Relaxed structures from a DFT study of Al on Sn's site next to F on O's site in SnO2 (P42/mnm)

They can include metastable forms and reference structures, such as a clean host or a free molecule. Learned potentials proposed many of the starting structures, and made any amorphous part.

A periodic cell (AlFO79Sn39, charge +1, net moment 1 μB), relaxed in HSE06:
120
Lattice="9.5091 -4.7546 -6.3757 -4.7546 -9.5091 6.3757 -9.5091 4.7546 -6.3757" pbc="T T T"
O 0.923 -0.924 -11.214
O 1.446 -3.304 -9.561
O -1.442 -1.418 -9.578
Sn 0.083 -0.08 -9.555
O -3.252 1.436 -9.6
O -3.847 -5.68 -7.963
O -0.925 -3.827 -7.967
O 3.857 -3.837 -7.97
Sn -2.374 -2.369 -7.971
Sn 2.389 -2.407 -7.964
O -3.823 -0.913 -7.971
O -5.661 0.934 -7.982
O 0.944 -0.945 -7.944
O -3.427 -8.139 -6.357
O -1.496 -6.236 -6.377
O 3.298 -6.215 -6.375
Sn -0.019 -4.769 -6.375
Sn 4.76 -4.769 -6.376
Sn -4.749 -4.738 -6.377
O -3.298 -3.287 -6.375
O 1.469 -3.333 -6.374
O 6.228 -3.291 -6.385
O -6.215 -1.447 -6.376
O -1.452 -1.448 -6.375
Sn -4.753 0.01 -6.378
O -8.041 1.436 -6.376
O -3.268 1.447 -6.379
Al -9.34 4.583 -6.347
O -5.629 -8.631 -4.958
O -0.943 -8.603 -4.802
O 3.831 -8.586 -4.779
Sn -2.419 -7.168 -4.806
Sn -7.198 -7.054 -4.798
Sn 2.367 -7.134 -4.782
Sn 7.178 -7.1 -4.803
O -3.845 -5.678 -4.79
O 0.903 -5.685 -4.783
O 5.702 -5.664 -4.789
O -5.683 -3.831 -4.784
O -0.927 -3.829 -4.784
O 3.858 -3.832 -4.781
Sn -7.139 -2.372 -4.781
Sn -2.375 -2.37 -4.778
Sn 2.389 -2.405 -4.787
O -8.603 -0.931 -4.774
O -3.821 -0.913 -4.782
O 0.944 -0.946 -4.813
O -5.657 0.927 -4.772
Sn -7.132 2.366 -4.781
O -1.472 -10.961 -3.186
Sn -0.028 -9.491 -3.203
Sn 4.768 -9.486 -3.183
O -3.346 -8.055 -3.206
O 1.444 -8.053 -3.188
O 6.23 -8.029 -3.2
O -6.181 -6.234 -3.226
O -1.488 -6.22 -3.208
O 3.297 -6.21 -3.192
Sn -0.019 -4.764 -3.19
Sn 4.764 -4.764 -3.189
Sn -9.537 -4.736 -3.173
Sn -4.737 -4.729 -3.193
O -8.066 -3.299 -3.187
O -3.276 -3.27 -3.17
O 1.437 -3.288 -3.184
O -10.999 -1.472 -3.16
O -6.21 -1.458 -3.184
O -1.435 -1.421 -3.176
Sn 0.084 -0.081 -3.204
Sn -9.529 -0.016 -3.181
Sn -4.743 -0.013 -3.187
O -3.261 1.443 -3.159
Sn 2.301 -11.801 -1.592
O 0.876 -10.387 -1.588
O -5.65 -8.606 -1.631
O -0.963 -8.572 -1.61
O 3.827 -8.583 -1.594
Sn -7.103 -7.141 -1.606
Sn -2.398 -7.11 -1.598
Sn 2.369 -7.126 -1.595
O -8.576 -5.688 -1.612
O -3.839 -5.66 -1.596
O 0.905 -5.683 -1.601
O -10.459 -3.853 -1.571
O -5.68 -3.834 -1.599
O -0.912 -3.819 -1.588
Sn -11.942 -2.422 -1.562
Sn -7.141 -2.38 -1.594
Sn 2.365 -2.375 -1.589
Sn -2.324 -2.331 -1.566
O -8.606 -0.934 -1.589
O -3.806 -0.911 -1.586
O 0.889 -0.889 -1.516
O -1.449 -10.976 0
O 3.293 -10.966 -0.011
Sn -4.76 -9.498 -0.002
Sn -0.06 -9.46 0
O -3.311 -8.041 0.002
O 1.438 -8.046 0
O -10.952 -6.233 -0.001
O -6.187 -6.221 -0.002
O -1.468 -6.203 0.001
Sn -9.495 -4.783 0
Sn 0.001 -4.761 0.002
Sn -4.749 -4.73 -0.001
O -8.055 -3.311 0
O -3.27 -3.266 -0.001
O -1.36 -1.343 0.018
O 0.878 -10.394 1.588
O -5.652 -8.606 1.631
O -0.96 -8.572 1.61
Sn -7.106 -7.141 1.599
Sn -2.397 -7.11 1.603
O -8.578 -5.688 1.609
O -3.84 -5.66 1.597
O -0.915 -3.828 1.595
O -1.486 -10.95 3.191
O -3.344 -8.062 3.204
O -6.19 -6.228 3.218
F -5.665 -8.599 4.839

A periodic cell (AlFO79Sn39), relaxed in HSE06:
120
Lattice="9.5091 -4.7546 -6.3757 -4.7546 -9.5091 6.3757 -9.5091 4.7546 -6.3757" pbc="T T T"
O 0.873 -0.887 -11.292
O 1.439 -3.266 -9.571
O -1.461 -1.455 -9.573
O -3.281 1.443 -9.573
O -3.818 -5.705 -7.955
O -0.941 -3.846 -7.969
O 3.812 -3.822 -7.973
Sn -2.388 -2.364 -7.975
Sn 2.369 -2.352 -7.975
O -3.848 -0.911 -7.966
O 0.915 -0.904 -8
O -5.693 0.95 -7.976
F -3.308 -8.075 -6.376
O -1.474 -6.24 -6.376
O 3.287 -6.206 -6.376
Sn -4.755 -4.75 -6.376
Sn 0.004 -4.736 -6.376
Sn 4.741 -4.743 -6.376
O -3.298 -3.3 -6.376
O 1.441 -3.274 -6.376
O 6.182 -3.287 -6.376
O -6.209 -1.456 -6.376
O -1.458 -1.458 -6.376
Sn -4.78 0.03 -6.376
Sn -0.006 -0.005 -6.376
O -8.04 1.435 -6.376
O -3.29 1.456 -6.376
O -5.641 -8.634 -4.915
O -0.932 -8.585 -4.793
O 3.828 -8.599 -4.78
Sn -7.086 -7.179 -4.799
Sn 2.378 -7.132 -4.781
Sn 7.126 -7.121 -4.792
O -3.818 -5.705 -4.797
O 0.906 -5.676 -4.784
O 5.655 -5.673 -4.78
O -5.663 -3.835 -4.775
O -0.941 -3.846 -4.783
O 3.812 -3.822 -4.779
Sn -7.129 -2.376 -4.782
Sn -2.388 -2.364 -4.777
Sn 2.369 -2.352 -4.777
O -8.583 -0.92 -4.782
O -3.848 -0.911 -4.786
O 0.915 -0.904 -4.752
O -5.693 0.95 -4.776
Sn -7.175 2.428 -4.801
Sn -2.318 -7.089 -4.729
Sn -4.753 -9.508 -3.276
O -1.476 -10.938 -3.203
Sn 0.011 -9.522 -3.182
Sn 4.761 -9.52 -3.19
O 1.453 -8.053 -3.189
O 6.21 -8.059 -3.19
O -3.281 -8.049 -3.212
O -6.182 -6.237 -3.201
O -1.432 -6.196 -3.152
O 3.291 -6.206 -3.189
Sn -9.498 -4.768 -3.194
Sn -4.748 -4.765 -3.187
Sn 0.013 -4.73 -3.179
Sn 4.742 -4.737 -3.185
O -8.056 -3.298 -3.187
O -3.299 -3.305 -3.186
O 1.439 -3.266 -3.181
O -6.218 -1.451 -3.187
O -1.461 -1.455 -3.179
O -10.942 -1.442 -3.225
Sn -9.496 0.025 -3.198
Sn -4.768 0.017 -3.192
O -3.281 1.443 -3.18
Sn 2.423 -11.934 -1.578
O 0.941 -10.454 -1.602
O -5.66 -8.595 -1.625
O -0.909 -8.597 -1.589
O 3.846 -8.589 -1.601
Sn -2.373 -7.151 -1.582
Sn -7.116 -7.146 -1.602
Sn 2.38 -7.131 -1.595
O -8.57 -5.673 -1.6
O -3.826 -5.689 -1.595
O 0.926 -5.674 -1.594
O -10.442 -3.831 -1.583
O -5.682 -3.845 -1.596
O -0.924 -3.828 -1.589
Sn -7.131 -2.377 -1.596
Sn -2.383 -2.366 -1.585
Sn -11.827 -2.334 -1.647
Sn 2.334 -2.327 -1.576
O -8.603 -0.922 -1.593
O -3.854 -0.918 -1.596
O 0.873 -0.887 -1.46
O -1.46 -10.954 0
O 3.295 -10.942 0
Sn 0.032 -9.537 0
O -3.3 -8.065 0
O 1.47 -8.062 0
O -10.937 -6.211 0
O -6.201 -6.222 0
O -1.452 -6.218 0
Sn -9.491 -4.766 0
Sn -4.753 -4.762 0
Sn 0 -4.754 0
O -8.057 -3.296 0
O -3.311 -3.303 0
O -1.47 -1.451 0
Al -0.169 -0.167 0
O 0.941 -10.454 1.601
O -5.66 -8.595 1.624
O -0.909 -8.597 1.589
Sn -2.373 -7.151 1.582
Sn -7.116 -7.146 1.601
O -8.57 -5.673 1.599
O -3.826 -5.689 1.594
O -0.924 -3.828 1.588
O -1.476 -10.938 3.202
O -3.281 -8.049 3.211
O -6.182 -6.237 3.201
Sn -4.753 -9.508 3.276
O -5.641 -8.634 4.914

A periodic cell (AlFO79Sn39, charge +1, net moment 1 μB), relaxed in DD-r2SCAN (24.3% exact exchange):
120
Lattice="9.4416 -4.7208 -6.343 -4.7208 -9.4416 6.343 -9.4416 4.7208 -6.343" pbc="T T T"
O 0.922 -0.92 -11.153
O 1.437 -3.284 -9.511
O -1.426 -1.407 -9.528
Sn 0.089 -0.085 -9.499
O -3.227 1.423 -9.55
O -3.813 -5.643 -7.921
O -0.916 -3.799 -7.925
O 3.834 -3.81 -7.928
Sn -2.353 -2.354 -7.929
Sn 2.377 -2.394 -7.921
O -3.789 -0.91 -7.929
O 0.945 -0.944 -7.898
O -5.618 0.927 -7.94
O 6.189 -3.274 -6.35
O -3.402 -8.084 -6.325
O -1.479 -6.191 -6.343
O 3.281 -6.171 -6.341
Sn -4.711 -4.707 -6.343
Sn -0.015 -4.737 -6.341
Sn 4.732 -4.737 -6.342
O -3.272 -3.268 -6.341
O 1.461 -3.314 -6.34
O -6.164 -1.437 -6.342
O -1.436 -1.438 -6.341
Sn -4.714 0.008 -6.344
O -7.981 1.422 -6.342
O -3.243 1.434 -6.345
Al -9.264 4.544 -6.316
O -5.593 -8.565 -4.919
O -0.934 -8.544 -4.776
O 3.805 -8.526 -4.753
Sn -2.398 -7.12 -4.782
Sn 2.355 -7.085 -4.756
Sn 7.132 -7.051 -4.779
Sn -7.146 -7.002 -4.771
O -3.813 -5.643 -4.764
O 0.904 -5.649 -4.757
O 5.67 -5.627 -4.762
O -5.641 -3.804 -4.758
O -0.917 -3.801 -4.758
O 3.834 -3.804 -4.756
Sn -7.084 -2.357 -4.756
Sn -2.353 -2.355 -4.752
Sn 2.376 -2.39 -4.761
O -3.788 -0.91 -4.757
O 0.943 -0.942 -4.786
Sn -7.076 2.346 -4.755
O -8.535 -0.927 -4.748
O -5.613 0.921 -4.746
O -1.457 -10.883 -3.168
Sn -0.023 -9.426 -3.184
Sn 4.739 -9.421 -3.166
O -3.321 -8.001 -3.189
O 1.437 -8 -3.171
O 6.188 -7.975 -3.184
O -6.131 -6.189 -3.208
O -1.471 -6.177 -3.192
O 3.281 -6.166 -3.175
Sn -9.466 -4.703 -3.156
Sn -4.699 -4.697 -3.175
Sn -0.015 -4.733 -3.173
Sn 4.735 -4.732 -3.171
O -8.006 -3.278 -3.17
O -3.251 -3.251 -3.152
O 1.43 -3.27 -3.167
O -6.159 -1.448 -3.167
O -1.42 -1.41 -3.158
Sn 0.085 -0.08 -3.186
Sn -9.457 -0.018 -3.164
Sn -4.703 -0.015 -3.169
O -10.915 -1.461 -3.142
O -3.234 1.427 -3.141
Sn 2.294 -11.724 -1.582
O 0.877 -10.319 -1.578
O -5.607 -8.545 -1.621
O -0.954 -8.512 -1.601
O 3.802 -8.522 -1.584
Sn -7.048 -7.092 -1.596
Sn -2.378 -7.062 -1.59
Sn 2.357 -7.077 -1.586
O -8.51 -5.652 -1.603
O -3.807 -5.624 -1.587
O 0.905 -5.646 -1.592
O -10.383 -3.825 -1.561
O -5.638 -3.807 -1.589
O -0.903 -3.793 -1.579
Sn -11.854 -2.407 -1.552
Sn -7.086 -2.364 -1.584
Sn 2.353 -2.361 -1.58
Sn -2.302 -2.317 -1.556
O -8.537 -0.93 -1.58
O -3.773 -0.909 -1.577
O 0.89 -0.887 -1.511
O -1.432 -10.898 0.002
O 3.278 -10.892 -0.008
Sn -4.723 -9.432 0.001
Sn -0.056 -9.394 0.001
O -3.286 -7.987 0.003
O 1.43 -7.992 0.001
O -10.868 -6.189 0.001
O -6.138 -6.176 -0.001
O -1.451 -6.159 0.002
Sn -9.423 -4.751 0.001
Sn -4.711 -4.697 0.001
Sn 0.006 -4.729 0.003
O -7.996 -3.292 0.001
O -3.245 -3.247 0
O -1.344 -1.332 0.017
O 0.875 -10.321 1.58
O -5.61 -8.544 1.624
O -0.952 -8.511 1.602
Sn -7.052 -7.091 1.592
Sn -2.376 -7.061 1.596
O -8.51 -5.652 1.602
O -3.807 -5.623 1.589
O -0.905 -3.801 1.587
O -1.469 -10.872 3.175
O -3.318 -8.007 3.189
O -6.138 -6.185 3.203
F -5.625 -8.535 4.808

A periodic cell (AlFO79Sn39), relaxed in DD-r2SCAN (24.3% exact exchange):
120
Lattice="9.4416 -4.7208 -6.343 -4.7208 -9.4416 6.343 -9.4416 4.7208 -6.343" pbc="T T T"
O 0.874 -0.881 -11.232
O 1.427 -3.246 -9.521
O -1.447 -1.443 -9.523
O -3.258 1.43 -9.523
O 0.911 -0.9 -7.958
O -3.791 -5.667 -7.913
O -0.937 -3.818 -7.928
O 3.783 -3.795 -7.931
Sn -2.37 -2.347 -7.934
Sn 2.353 -2.337 -7.934
O -3.818 -0.908 -7.924
O -5.654 0.944 -7.935
F -3.29 -8.023 -6.343
O -1.464 -6.196 -6.343
O 3.266 -6.16 -6.343
Sn -4.722 -4.715 -6.343
Sn 0.001 -4.707 -6.343
Sn 4.709 -4.711 -6.343
O -3.276 -3.279 -6.343
O 1.429 -3.255 -6.343
O 6.138 -3.266 -6.343
O -6.163 -1.444 -6.343
O -1.445 -1.447 -6.343
Sn -4.745 0.029 -6.343
Sn -0.005 -0.006 -6.343
O -7.984 1.422 -6.343
O -3.268 1.443 -6.343
O -5.599 -8.567 -4.888
O -0.929 -8.525 -4.769
O 3.799 -8.536 -4.755
Sn -7.037 -7.127 -4.774
Sn 2.362 -7.082 -4.756
Sn 7.078 -7.069 -4.767
O -3.791 -5.667 -4.772
O 0.901 -5.64 -4.759
O 5.618 -5.635 -4.755
O -0.937 -3.818 -4.758
O 3.783 -3.795 -4.754
Sn -7.078 -2.36 -4.756
Sn -2.37 -2.347 -4.752
Sn 2.353 -2.337 -4.752
O -8.521 -0.916 -4.757
O -3.818 -0.908 -4.761
O -5.654 0.944 -4.751
Sn -7.122 2.408 -4.775
Sn -2.305 -7.043 -4.706
O -5.624 -3.805 -4.75
O 0.911 -0.9 -4.727
Sn -4.718 -9.44 -3.258
O -1.463 -10.861 -3.185
Sn 0.011 -9.455 -3.166
Sn 4.729 -9.452 -3.173
O -3.26 -7.995 -3.193
O 1.44 -7.998 -3.173
O 6.166 -8.004 -3.174
O -6.136 -6.19 -3.184
O 3.27 -6.16 -3.173
Sn -9.43 -4.735 -3.177
Sn -4.713 -4.731 -3.17
Sn 0.012 -4.698 -3.162
Sn 4.709 -4.705 -3.168
O -8.001 -3.277 -3.17
O -3.275 -3.283 -3.169
O 1.427 -3.246 -3.164
O -10.863 -1.432 -3.206
O -6.172 -1.439 -3.17
O -1.447 -1.443 -3.163
Sn -9.43 0.023 -3.18
Sn -4.733 0.016 -3.175
O -3.258 1.43 -3.162
O -1.421 -6.153 -3.137
Sn 2.405 -11.848 -1.569
O 0.936 -10.382 -1.593
O -5.621 -8.533 -1.615
O -0.904 -8.535 -1.581
O 3.818 -8.526 -1.593
Sn -7.065 -7.096 -1.593
Sn -2.356 -7.1 -1.574
Sn 2.364 -7.081 -1.586
O -3.797 -5.651 -1.586
O -8.506 -5.636 -1.592
O 0.921 -5.637 -1.586
O -10.371 -3.805 -1.574
O -5.642 -3.816 -1.587
O -0.919 -3.8 -1.58
Sn -7.08 -2.361 -1.587
Sn -11.747 -2.322 -1.637
Sn -2.363 -2.348 -1.575
Sn 2.32 -2.313 -1.567
O -8.54 -0.919 -1.584
O -3.824 -0.915 -1.587
O 0.874 -0.881 -1.454
O -1.448 -10.876 0
O 3.272 -10.86 0
Sn 0.032 -9.47 0
O -3.278 -8.01 0
O 1.458 -8.008 0
O -10.855 -6.168 0
O -6.154 -6.177 0
O -1.439 -6.173 0
Sn -9.422 -4.735 0
Sn -4.718 -4.728 0
Sn 0.001 -4.721 0
O -8.001 -3.275 0
O -3.287 -3.281 0
O -1.453 -1.437 0
Al -0.159 -0.159 0
O 0.936 -10.382 1.594
O -5.621 -8.533 1.615
O -0.904 -8.535 1.581
Sn -7.065 -7.096 1.593
Sn -2.356 -7.1 1.574
O -3.797 -5.651 1.587
O -8.506 -5.636 1.592
O -0.919 -3.8 1.58
O -1.463 -10.861 3.186
O -3.26 -7.995 3.194
O -6.136 -6.19 3.185
Sn -4.718 -9.44 3.258
O -5.599 -8.567 4.888

A periodic cell (AlFO79Sn39), relaxed in r2SCAN:
120
Lattice="9.5192 -4.7596 -6.4013 -4.7596 -9.5192 6.4013 -9.5192 4.7596 -6.4013" pbc="T T T"
O 0.878 -0.886 -11.342
O 1.439 -3.27 -9.609
O -1.46 -1.455 -9.611
O -3.283 1.441 -9.611
O -3.823 -5.714 -7.986
O -0.945 -3.85 -8.001
O 3.815 -3.827 -8.005
Sn -2.39 -2.366 -8.007
Sn 2.372 -2.356 -8.007
O -3.851 -0.914 -7.997
O 0.917 -0.906 -8.032
O -5.7 0.952 -8.009
F -3.319 -8.092 -6.401
O -1.476 -6.248 -6.401
O 3.293 -6.212 -6.401
Sn -4.76 -4.754 -6.401
Sn 0.002 -4.744 -6.401
Sn 4.747 -4.749 -6.401
O -3.302 -3.305 -6.401
O 1.441 -3.28 -6.401
O 6.188 -3.29 -6.401
O -6.214 -1.457 -6.401
O -1.457 -1.46 -6.401
Sn -4.785 0.03 -6.401
Sn -0.005 -0.006 -6.401
O -8.047 1.432 -6.401
O -3.294 1.455 -6.401
O -5.642 -8.64 -4.94
O -0.935 -8.597 -4.813
O 3.831 -8.608 -4.799
Sn -7.093 -7.187 -4.817
Sn 2.381 -7.14 -4.8
Sn 7.136 -7.127 -4.812
O -3.823 -5.714 -4.816
O 0.908 -5.685 -4.802
O 5.663 -5.68 -4.799
O -0.945 -3.85 -4.802
O -5.668 -3.837 -4.793
O 3.815 -3.827 -4.798
Sn -7.136 -2.38 -4.8
Sn -2.39 -2.366 -4.796
Sn 2.372 -2.356 -4.796
O -8.592 -0.923 -4.8
O -3.851 -0.914 -4.805
O 0.917 -0.906 -4.77
O -5.7 0.952 -4.794
Sn -7.182 2.429 -4.819
Sn -2.324 -7.101 -4.75
Sn -4.757 -9.518 -3.29
O -1.477 -10.949 -3.215
Sn 0.012 -9.533 -3.194
Sn 4.768 -9.53 -3.202
O -3.285 -8.061 -3.223
O 1.453 -8.063 -3.202
O 6.218 -8.069 -3.204
O -6.186 -6.244 -3.214
O -1.434 -6.204 -3.165
O 3.296 -6.211 -3.202
Sn -9.508 -4.774 -3.207
Sn -4.751 -4.77 -3.199
Sn 0.012 -4.737 -3.191
Sn 4.747 -4.743 -3.197
O -8.066 -3.303 -3.199
O -3.301 -3.309 -3.197
O 1.439 -3.27 -3.193
O -6.223 -1.452 -3.199
O -1.46 -1.455 -3.191
O -10.953 -1.444 -3.236
Sn -9.507 0.023 -3.21
Sn -4.772 0.017 -3.204
O -3.283 1.441 -3.191
Sn -11.843 -2.341 -1.651
Sn 2.426 -11.947 -1.583
O 0.944 -10.468 -1.608
O -5.666 -8.604 -1.631
O -0.909 -8.606 -1.595
O 3.851 -8.597 -1.608
Sn -7.122 -7.154 -1.608
Sn -2.374 -7.159 -1.588
Sn 2.383 -7.139 -1.601
O -8.577 -5.681 -1.607
O -3.828 -5.696 -1.601
O 0.927 -5.683 -1.6
O -10.455 -3.838 -1.588
O -5.688 -3.849 -1.602
O -0.926 -3.832 -1.594
Sn -7.138 -2.38 -1.601
Sn -2.383 -2.367 -1.589
Sn 2.337 -2.33 -1.582
O -8.611 -0.926 -1.598
O -3.856 -0.921 -1.602
O 0.878 -0.886 -1.46
O -1.461 -10.966 0
O 3.297 -10.949 0
Sn 0.034 -9.549 0
O -3.304 -8.075 0
O 1.472 -8.073 0
O -10.944 -6.221 0
O -6.205 -6.229 0
O -1.452 -6.224 0
Sn -9.499 -4.773 0
Sn -4.757 -4.767 0
Sn 0.001 -4.76 0
O -8.066 -3.301 0
O -3.314 -3.307 0
O -1.464 -1.447 0
Al -0.161 -0.161 0
O 0.944 -10.468 1.609
O -5.666 -8.604 1.631
O -0.909 -8.606 1.595
Sn -7.122 -7.154 1.608
Sn -2.375 -7.159 1.589
O -8.577 -5.681 1.607
O -3.828 -5.696 1.601
O -0.926 -3.832 1.594
O -1.477 -10.949 3.215
O -3.285 -8.061 3.224
O -6.186 -6.243 3.214
Sn -4.757 -9.518 3.29
O -5.642 -8.64 4.94

A periodic cell (AlFO79Sn39, charge +1, net moment 1 μB), relaxed in HSEsol:
120
Lattice="9.4363 -4.7181 -6.3447 -4.7181 -9.4363 6.3447 -9.4363 4.7181 -6.3447" pbc="T T T"
O 0.92 -0.918 -11.16
O -3.22 1.419 -9.552
O 1.437 -3.281 -9.514
O -1.429 -1.407 -9.53
Sn 0.083 -0.078 -9.512
O -3.81 -5.638 -7.923
O -0.915 -3.798 -7.927
O 3.832 -3.807 -7.93
Sn -2.352 -2.352 -7.931
Sn 2.373 -2.389 -7.925
O -3.79 -0.908 -7.93
O 0.94 -0.939 -7.907
O -5.614 0.928 -7.943
O 6.187 -3.274 -6.354
O -3.401 -8.076 -6.324
O -1.478 -6.188 -6.345
O 3.277 -6.168 -6.343
Sn -4.708 -4.703 -6.345
Sn -0.015 -4.733 -6.343
Sn 4.727 -4.734 -6.344
O -3.27 -3.264 -6.343
O 1.461 -3.311 -6.343
O -6.163 -1.437 -6.344
O -1.436 -1.437 -6.343
Sn -4.713 0.01 -6.346
O -7.976 1.422 -6.344
O -3.24 1.434 -6.347
Al -9.273 4.554 -6.317
O -5.581 -8.566 -4.934
O -0.932 -8.539 -4.778
O 3.803 -8.523 -4.754
Sn -2.395 -7.114 -4.781
Sn 2.353 -7.081 -4.757
Sn -7.13 -7.009 -4.774
Sn 7.125 -7.048 -4.778
O -3.809 -5.635 -4.765
O 0.902 -5.643 -4.758
O 5.661 -5.625 -4.764
O -5.636 -3.803 -4.759
O -0.917 -3.8 -4.759
O 3.833 -3.802 -4.757
Sn -7.08 -2.356 -4.757
Sn -2.353 -2.352 -4.754
Sn 2.375 -2.389 -4.763
O -3.788 -0.908 -4.759
O 0.942 -0.941 -4.79
Sn -7.075 2.347 -4.757
O -8.532 -0.926 -4.749
O -5.61 0.921 -4.747
O -1.457 -10.877 -3.169
Sn -0.024 -9.421 -3.185
Sn 4.736 -9.416 -3.166
O -3.316 -7.993 -3.189
O 1.437 -7.994 -3.171
O 6.185 -7.97 -3.183
O -6.125 -6.19 -3.209
O -1.47 -6.173 -3.191
O 3.277 -6.163 -3.175
Sn -9.458 -4.704 -3.158
Sn -4.696 -4.695 -3.176
Sn -0.015 -4.728 -3.173
Sn 4.732 -4.729 -3.172
O -8.001 -3.277 -3.17
O 1.428 -3.264 -3.168
O -3.248 -3.248 -3.152
O -6.157 -1.448 -3.167
O -1.422 -1.409 -3.158
Sn 0.088 -0.083 -3.188
Sn -9.451 -0.017 -3.165
Sn -4.703 -0.014 -3.17
O -10.909 -1.462 -3.143
O -3.228 1.425 -3.142
Sn 2.293 -11.718 -1.583
O 0.876 -10.312 -1.579
O -5.604 -8.54 -1.623
O -0.951 -8.509 -1.6
O 3.801 -8.519 -1.585
Sn -7.044 -7.088 -1.597
Sn -2.375 -7.058 -1.589
Sn 2.355 -7.073 -1.586
O -8.505 -5.648 -1.604
O -3.804 -5.619 -1.586
O 0.903 -5.642 -1.592
O -10.377 -3.826 -1.562
O -5.634 -3.807 -1.59
O -0.902 -3.79 -1.578
Sn -11.845 -2.404 -1.553
Sn -7.082 -2.364 -1.585
Sn 2.35 -2.357 -1.58
Sn -2.304 -2.316 -1.557
O -8.535 -0.929 -1.58
O -3.774 -0.908 -1.578
O 0.887 -0.884 -1.508
O -1.432 -10.893 0.001
O 3.277 -10.887 -0.01
Sn -4.72 -9.427 -0.003
Sn -0.053 -9.392 0.002
O -3.282 -7.982 0.003
O 1.431 -7.988 0.001
O -10.862 -6.186 0.001
O -6.134 -6.175 -0.001
O -1.451 -6.157 0.003
Sn -9.417 -4.749 0.001
Sn -4.708 -4.696 0.001
Sn 0.006 -4.726 0.003
O -7.99 -3.289 0.001
O -3.243 -3.245 0
O -1.349 -1.331 0.019
O 0.879 -10.321 1.581
O -5.604 -8.542 1.625
O -0.948 -8.51 1.603
Sn -7.047 -7.089 1.593
Sn -2.374 -7.059 1.596
O -8.505 -5.648 1.603
O -3.805 -5.62 1.59
O -0.905 -3.8 1.588
O -1.471 -10.866 3.176
O -3.315 -8 3.19
O -6.133 -6.186 3.204
F -5.615 -8.538 4.824

A periodic cell (AlFO79Sn39), relaxed in HSEsol:
120
Lattice="9.4363 -4.7181 -6.3447 -4.7181 -9.4363 6.3447 -9.4363 4.7181 -6.3447" pbc="T T T"
O 0.872 -0.879 -11.235
O 1.427 -3.243 -9.523
O -1.447 -1.443 -9.525
O -3.255 1.43 -9.526
O 0.909 -0.898 -7.961
O -3.79 -5.664 -7.915
O -0.937 -3.818 -7.93
O 3.782 -3.794 -7.934
Sn -2.369 -2.346 -7.936
Sn 2.351 -2.336 -7.936
O -3.817 -0.906 -7.926
O -5.65 0.943 -7.938
F -3.292 -8.023 -6.344
O -1.464 -6.195 -6.345
O 3.264 -6.158 -6.345
Sn -4.719 -4.712 -6.345
Sn 0.001 -4.703 -6.345
Sn 4.706 -4.708 -6.345
O -3.273 -3.276 -6.344
O 1.428 -3.252 -6.344
O 6.134 -3.262 -6.344
O -6.16 -1.444 -6.345
O -1.445 -1.448 -6.345
Sn -4.743 0.03 -6.345
Sn -0.005 -0.006 -6.345
O -7.977 1.421 -6.344
O -3.266 1.443 -6.344
O -5.594 -8.563 -4.89
O -0.928 -8.522 -4.77
O 3.798 -8.533 -4.757
Sn -7.032 -7.124 -4.774
Sn 2.361 -7.078 -4.757
Sn 7.075 -7.064 -4.769
O -3.79 -5.664 -4.774
O 0.899 -5.636 -4.76
O 5.614 -5.631 -4.756
O -5.619 -3.804 -4.75
O -0.937 -3.818 -4.759
O 3.782 -3.794 -4.756
Sn -7.074 -2.359 -4.758
Sn -2.369 -2.346 -4.753
Sn 2.351 -2.336 -4.753
O -8.517 -0.915 -4.758
O -3.817 -0.906 -4.763
O -5.65 0.943 -4.752
Sn -7.119 2.407 -4.776
Sn -2.303 -7.039 -4.707
O 0.909 -0.898 -4.728
Sn -4.716 -9.435 -3.259
O -1.463 -10.855 -3.186
Sn 0.011 -9.45 -3.166
Sn 4.727 -9.447 -3.174
O -3.257 -7.99 -3.194
O 1.44 -7.992 -3.174
O 6.164 -7.998 -3.175
O -6.133 -6.188 -3.185
O 3.267 -6.157 -3.174
Sn -9.425 -4.732 -3.178
Sn -4.71 -4.729 -3.17
Sn 0.012 -4.695 -3.163
Sn 4.706 -4.702 -3.169
O -7.996 -3.274 -3.171
O -3.272 -3.28 -3.169
O 1.427 -3.242 -3.165
O -10.858 -1.432 -3.208
O -6.169 -1.439 -3.171
O -1.447 -1.443 -3.164
Sn -9.424 0.023 -3.181
Sn -4.73 0.016 -3.176
O -3.255 1.43 -3.163
O -1.421 -6.15 -3.137
Sn 2.404 -11.842 -1.57
O 0.935 -10.376 -1.594
O -5.616 -8.529 -1.616
O -0.902 -8.531 -1.581
O 3.817 -8.522 -1.594
Sn -7.06 -7.092 -1.593
Sn -2.354 -7.097 -1.574
Sn 2.362 -7.077 -1.587
O -8.502 -5.631 -1.592
O -3.795 -5.647 -1.586
O 0.919 -5.633 -1.586
O -10.364 -3.804 -1.574
O -5.638 -3.815 -1.588
O -0.917 -3.799 -1.58
Sn -7.076 -2.36 -1.587
Sn -11.74 -2.32 -1.638
Sn -2.361 -2.346 -1.575
Sn 2.317 -2.311 -1.568
O -8.537 -0.918 -1.584
O -3.823 -0.913 -1.588
O 0.872 -0.879 -1.453
O -1.448 -10.87 0
O 3.269 -10.854 0
Sn 0.034 -9.466 0
O -3.275 -8.005 0
O 1.459 -8.003 0
O -10.849 -6.166 0
O -6.151 -6.174 0
O -1.44 -6.17 0
Sn -9.416 -4.732 0
Sn -4.715 -4.725 0
Sn 0.001 -4.718 0
O -7.996 -3.272 0
O -3.284 -3.278 0
O -1.452 -1.436 0
Al -0.155 -0.155 0
O 0.935 -10.376 1.595
O -5.616 -8.529 1.616
O -0.902 -8.531 1.581
Sn -7.06 -7.092 1.594
Sn -2.354 -7.097 1.574
O -8.502 -5.631 1.593
O -3.795 -5.647 1.587
O -0.917 -3.799 1.581
O -1.463 -10.855 3.186
O -3.257 -7.99 3.195
O -6.133 -6.188 3.185
Sn -4.716 -9.435 3.259
O -5.594 -8.563 4.89
